Relaxed structures: Fm-3m NiSi2(110) on I4/mcm CoSn2(100)

5 cells of NiSi2(110) on 3 of CoSn2(100), with [001] along [001]; the film is strained by +0.8% and −0.7% in the plane and +0.1% along its normal. The learned potential PET-MAD placed the film on the substrate, for up to three pairs of terminations. DFT then relaxed up to 6 Å on each side of the interface, with the rest of the substrate held and the rest of the film rigid, and the same atoms of each slab alone.

The interface (24 Co, 35 Ni, 70 Si and 48 Sn atoms), relaxed in r2SCAN+rVV10:
177
Lattice="5.4157 0 0 0 18.8695 0 0 0 40.32" pbc="T T F"
Sn 5.414 1.487 7.446
Sn 5.414 7.777 7.446
Sn 5.414 14.066 7.446
Sn 2.707 4.789 7.456
Sn 2.707 11.079 7.456
Sn 2.707 17.369 7.456
Co 1.347 3.14 8.82
Co 4.06 3.138 8.82
Co 1.347 9.43 8.82
Co 4.06 9.428 8.82
Co 1.347 15.72 8.82
Co 4.06 15.718 8.82
Sn 2.705 1.003 9.332
Sn 5.412 5.281 9.334
Sn 2.705 7.293 9.332
Sn 5.412 11.571 9.334
Sn 2.705 13.583 9.332
Sn 5.412 17.861 9.334
Sn 5.414 2.022 10.688
Sn 2.705 4.265 10.684
Sn 5.414 8.312 10.688
Sn 2.705 10.555 10.684
Sn 5.414 14.601 10.688
Sn 2.705 16.844 10.684
Co 1.355 0 11.678
Co 1.355 6.29 11.678
Co 4.061 6.287 11.677
Co 1.355 12.579 11.678
Co 4.061 12.577 11.677
Co 4.061 18.867 11.677
Sn 2.708 2.096 12.706
Sn 0 4.194 12.706
Sn 2.708 8.386 12.706
Sn 0 10.483 12.706
Sn 2.708 14.676 12.706
Sn 0 16.773 12.706
Sn 0 1.049 13.754
Sn 2.708 5.241 13.754
Sn 0 7.338 13.754
Sn 2.708 11.531 13.754
Sn 0 13.628 13.754
Sn 2.708 17.821 13.754
Co 1.356 3.13 14.809
Co 4.069 3.137 14.832
Co 4.074 9.445 14.834
Co 4.055 15.715 14.835
Co 1.347 9.457 14.87
Co 1.356 15.712 14.887
Sn 2.707 1.096 15.742
Sn 0.008 5.169 15.704
Sn 2.729 7.46 15.833
Sn 5.414 11.485 15.773
Sn 2.679 13.687 15.792
Sn 0.019 17.721 15.868
Sn 2.723 4.151 16.994
Sn 2.67 10.534 16.958
Sn 5.409 14.636 17.009
Sn 0.049 2.135 17.075
Sn 5.395 8.425 17.237
Sn 2.75 16.729 17.317
Co 1.324 6.272 17.55
Co 4.055 0.061 17.626
Co 4.098 6.236 17.591
Co 4.04 12.564 17.625
Co 1.427 0.037 17.685
Co 1.308 12.558 17.765
Sn 2.815 1.806 19.017
Sn 0.081 4.6 18.96
Sn 5.198 10.839 19.106
Sn 2.805 14.195 19.137
Sn 2.633 6.808 19.495
Sn 5.412 17.988 19.47
Si 5.355 8.57 21.449
Si 2.507 8.679 21.444
Si 2.5 12.294 21.414
Si 5.38 12.399 21.444
Si 5.331 16.025 21.409
Si 2.507 16.103 21.423
Si 2.456 0.896 21.535
Si 5.27 1.006 21.523
Ni 3.834 2.826 21.531
Si 2.566 4.782 21.485
Ni 3.969 10.478 21.485
Ni 3.915 14.203 21.52
Si 5.179 4.774 21.553
Ni 3.895 17.94 21.608
Ni 3.942 6.735 21.661
Si 5.264 10.457 23.345
Si 2.592 14.206 23.349
Si 2.535 2.863 23.379
Si 5.226 2.868 23.355
Ni 1.18 4.769 23.413
Si 2.56 6.681 23.405
Si 5.304 6.722 23.419
Si 2.626 10.483 23.362
Si 5.243 14.193 23.381
Ni 1.192 16.071 23.434
Si 2.547 17.945 23.417
Si 5.243 17.953 23.395
Ni 1.183 0.979 23.492
Ni 1.253 8.599 23.466
Ni 1.223 12.331 23.464
Si 2.553 0.997 25.31
Si 5.254 0.993 25.323
Ni 3.908 2.893 25.309
Si 2.545 4.778 25.282
Si 5.274 4.777 25.297
Ni 3.917 6.664 25.329
Si 2.576 8.566 25.31
Si 5.286 8.566 25.297
Ni 3.935 10.447 25.325
Si 2.562 12.325 25.306
Si 5.286 12.33 25.3
Ni 3.911 14.21 25.328
Si 2.546 16.082 25.293
Si 5.274 16.088 25.296
Ni 3.909 17.97 25.335
Ni 1.209 1.002 27.207
Si 2.567 2.889 27.208
Si 5.265 2.89 27.208
Ni 1.209 4.776 27.207
Si 2.567 6.663 27.208
Si 5.265 6.663 27.208
Ni 1.209 8.55 27.207
Si 2.567 10.437 27.208
Si 5.265 10.437 27.208
Ni 1.209 12.324 27.207
Si 2.567 14.211 27.208
Si 5.265 14.211 27.208
Ni 1.209 16.098 27.207
Si 2.567 17.985 27.208
Si 5.265 17.985 27.208
Si 2.573 1.004 29.085
Si 5.258 1.005 29.084
Ni 3.916 2.891 29.09
Si 2.573 4.778 29.085
Si 5.258 4.779 29.084
Ni 3.916 6.665 29.09
Si 2.573 8.552 29.085
Si 5.258 8.552 29.084
Ni 3.916 10.439 29.09
Si 2.573 12.326 29.085
Si 5.258 12.326 29.084
Ni 3.916 14.213 29.09
Si 2.573 16.1 29.085
Si 5.258 16.1 29.084
Ni 3.916 17.987 29.09
Ni 1.206 1.007 30.88
Ni 1.206 4.781 30.88
Ni 1.206 8.555 30.88
Ni 1.206 12.329 30.88
Ni 1.206 16.102 30.88
Si 2.557 2.894 31.034
Si 5.27 2.895 31.034
Si 2.557 6.668 31.034
Si 5.27 6.669 31.034
Si 2.557 10.442 31.034
Si 5.27 10.443 31.034
Si 2.557 14.216 31.034
Si 5.27 14.217 31.034
Si 2.557 17.99 31.034
Si 5.27 17.991 31.034
Ni 3.912 2.903 32.818
Ni 3.912 6.677 32.818
Ni 3.912 10.451 32.818
Ni 3.912 14.225 32.818
Ni 3.912 17.999 32.818
Si 2.466 1.015 32.93
Si 5.355 1.014 32.926
Si 2.466 4.788 32.93
Si 5.355 4.788 32.926
Si 2.466 8.562 32.93
Si 5.355 8.562 32.926
Si 2.466 12.336 32.93
Si 5.355 12.336 32.926
Si 2.466 16.11 32.93
Si 5.355 16.11 32.926

The strained slab of Fm-3m NiSi2(110) alone (35 Ni and 70 Si atoms), relaxed in r2SCAN+rVV10:
105
Lattice="5.4157 0 0 0 18.8695 0 0 0 25.6" pbc="T T F"
Si 2.478 1.007 7.062
Si 5.369 1.005 7.064
Si 2.479 4.779 7.063
Si 5.369 4.781 7.063
Si 2.478 8.554 7.062
Si 5.368 8.554 7.064
Si 2.479 12.329 7.063
Si 5.369 12.327 7.064
Si 2.478 16.101 7.062
Si 5.369 16.103 7.064
Ni 3.925 2.894 7.155
Ni 3.923 6.668 7.155
Ni 3.923 10.442 7.155
Ni 3.925 14.215 7.155
Ni 3.923 17.989 7.155
Si 2.573 2.892 8.946
Si 5.276 2.892 8.946
Si 2.573 6.666 8.946
Si 5.275 6.666 8.945
Si 2.573 10.44 8.946
Si 5.275 10.44 8.945
Si 2.573 14.214 8.946
Si 5.276 14.214 8.946
Si 2.573 17.987 8.946
Si 5.275 17.988 8.945
Ni 1.216 1.005 9.096
Ni 1.217 4.779 9.096
Ni 1.216 8.553 9.096
Ni 1.217 12.327 9.096
Ni 1.216 16.101 9.096
Si 2.569 1.003 10.909
Si 5.28 1.003 10.91
Ni 3.925 2.89 10.901
Si 2.569 4.777 10.909
Si 5.28 4.777 10.91
Ni 3.925 6.664 10.901
Si 2.569 8.551 10.909
Si 5.28 8.551 10.91
Ni 3.925 10.438 10.901
Si 2.57 12.325 10.909
Si 5.28 12.324 10.91
Ni 3.925 14.211 10.902
Si 2.569 16.098 10.91
Si 5.28 16.099 10.91
Ni 3.925 17.985 10.901
Ni 1.218 1.001 12.802
Si 2.576 2.888 12.803
Si 5.273 2.889 12.803
Ni 1.218 4.775 12.802
Si 2.576 6.662 12.803
Si 5.273 6.662 12.803
Ni 1.218 8.549 12.802
Si 2.576 10.436 12.803
Si 5.273 10.436 12.803
Ni 1.218 12.323 12.802
Si 2.576 14.21 12.803
Si 5.273 14.21 12.803
Ni 1.218 16.097 12.802
Si 2.576 17.984 12.803
Si 5.273 17.984 12.803
Si 2.582 1.004 14.681
Si 5.266 1.004 14.68
Ni 3.924 2.89 14.686
Si 2.582 4.777 14.681
Si 5.266 4.777 14.68
Ni 3.924 6.664 14.686
Si 2.582 8.551 14.681
Si 5.266 8.551 14.68
Ni 3.924 10.438 14.686
Si 2.582 12.325 14.681
Si 5.266 12.325 14.68
Ni 3.924 14.212 14.686
Si 2.582 16.099 14.681
Si 5.266 16.099 14.68
Ni 3.924 17.986 14.686
Ni 1.215 1.006 16.475
Ni 1.215 4.78 16.475
Ni 1.215 8.554 16.475
Ni 1.215 12.328 16.475
Ni 1.215 16.102 16.475
Si 2.565 2.893 16.629
Si 5.279 2.894 16.63
Si 2.565 6.667 16.629
Si 5.279 6.668 16.63
Si 2.565 10.441 16.629
Si 5.279 10.442 16.63
Si 2.565 14.215 16.629
Si 5.279 14.216 16.63
Si 2.565 17.989 16.629
Si 5.279 17.99 16.63
Ni 3.92 2.902 18.413
Ni 3.92 6.676 18.413
Ni 3.92 10.45 18.413
Ni 3.92 14.224 18.413
Ni 3.92 17.998 18.413
Si 2.475 1.014 18.526
Si 5.363 1.013 18.522
Si 2.475 4.788 18.526
Si 5.363 4.787 18.522
Si 2.475 8.561 18.526
Si 5.363 8.561 18.522
Si 2.475 12.335 18.526
Si 5.363 12.335 18.522
Si 2.475 16.109 18.526
Si 5.363 16.109 18.522
